Relaxed surfaces of SnPd3Cu2Au4 (Cmmm)

Miller indices refer to the conventional cell with roughly a = 4.0 Å, b = 19.9 Å, c = 4.0 Å. A slab's termination, or an adsorbate's site, needn't be the most stable one. Unless it was free, the lattice is the bulk crystal's, which may come from another functional.

A (131) slab (16 Au, 8 Cu, 12 Pd and 4 Sn atoms), relaxed in r2SCAN+rVV10 with the first 16 atoms held:
40
Lattice="5.6116 0 0 -1.1301 10.7799 0 0 0 24.0772" pbc="T T F"
Cu 2.988 8.41 10.236
Pd 0.182 8.488 10.269
Au 1.494 6.099 10.778
Au 4.3 6.144 10.798
Au 2.806 3.545 11.218
Au 0 3.59 11.237
Pd 1.312 1.201 11.747
Cu 4.118 1.279 11.78
Sn 1.494 9.689 12.297
Pd 4.3 9.689 12.297
Cu 0 7.319 12.815
Pd 2.806 7.397 12.848
Au 4.118 5.008 13.357
Au 1.312 5.053 13.376
Au -0.182 2.454 13.797
Au 2.624 2.5 13.816
Sn 3.068 1 7.182
Pd 0.405 0.951 7.388
Cu 0.393 9.393 7.796
Pd 3.186 9.49 7.81
Au 4.526 7.141 8.103
Au 1.711 7.174 8.167
Au 3.008 4.717 8.538
Au 0.212 4.664 8.556
Pd 4.315 2.348 9.137
Cu 1.563 2.471 9.179
Pd 2.8 0.032 9.757
Sn 5.575 0.013 9.786
Pd 3.961 0.138 14.281
Cu 1.148 0.23 14.314
Pd 1.261 8.59 14.857
Sn 4.02 8.531 14.999
Cu 2.53 6.218 15.342
Pd -0.24 6.324 15.369
Au 1.069 3.999 16.027
Au 3.856 4.024 16.014
Au 2.356 1.564 16.446
Au 5.151 1.59 16.502
Pd -0.252 10.037 16.643
Cu 2.518 10.128 16.653
